Relaxed crystal structures

TaNb4B6 (Amm2), relaxed in r2SCAN:
{"group": "Amm2", "cell": {"a": 3.302, "b": 3.152, "c": 22.772}, "sites": [["Nb", "2a", 0, 0, 0], ["Nb", "2a", 0, 0, 0.3856], ["Nb", "2a", 0, 0, 0.6142], ["Ta", "2b", 0.5, 0, 0.1942], ["Nb", "2b", 0.5, 0, 0.8054], ["B", "2a", 0, 0, 0.2724], ["B", "2a", 0, 0, 0.7265], ["B", "2b", 0.5, 0, 0.082], ["B", "2b", 0.5, 0, 0.9182], ["B", "2b", 0.5, 0, 0.4603], ["B", "2b", 0.5, 0, 0.5397]]}

HfNb8B12 (Immm), relaxed in r2SCAN:
{"group": "Immm", "cell": {"a": 3.151, "b": 3.324, "c": 42.331}, "sites": [["Hf", "2a", 0, 0, 0], ["Nb", "4i", 0, 0, 0.3331], ["Nb", "4j", 0.5, 0, 0.0623], ["Nb", "4j", 0.5, 0, 0.2717], ["Nb", "4j", 0.5, 0, 0.3945], ["B", "4i", 0, 0, 0.1456], ["B", "4i", 0, 0, 0.1883], ["B", "4i", 0, 0, 0.4783], ["B", "4j", 0.5, 0, 0.123], ["B", "4j", 0.5, 0, 0.2109], ["B", "4j", 0.5, 0, 0.4553]]}

Ti2Nb3B6 (Cmmm), relaxed in r2SCAN:
{"group": "Cmmm", "cell": {"a": 3.1, "b": 22.607, "c": 3.285}, "sites": [["Ti", "4i", 0, 0.3864, 0], ["Nb", "2a", 0, 0, 0], ["Nb", "4j", 0, 0.1932, 0.5], ["B", "4i", 0, 0.2721, 0], ["B", "4j", 0, 0.0819, 0.5], ["B", "4j", 0, 0.4597, 0.5]]}

Ti2Nb3B6 (Amm2), relaxed in r2SCAN:
{"group": "Amm2", "cell": {"a": 3.281, "b": 3.105, "c": 22.624}, "sites": [["Ti", "2a", 0, 0, 0], ["Nb", "2a", 0, 0, 0.3862], ["Nb", "2a", 0, 0, 0.6139], ["Ti", "2b", 0.5, 0, 0.1935], ["Nb", "2b", 0.5, 0, 0.8046], ["B", "2a", 0, 0, 0.2699], ["B", "2a", 0, 0, 0.7262], ["B", "2b", 0.5, 0, 0.0804], ["B", "2b", 0.5, 0, 0.92], ["B", "2b", 0.5, 0, 0.4616], ["B", "2b", 0.5, 0, 0.5388]]}
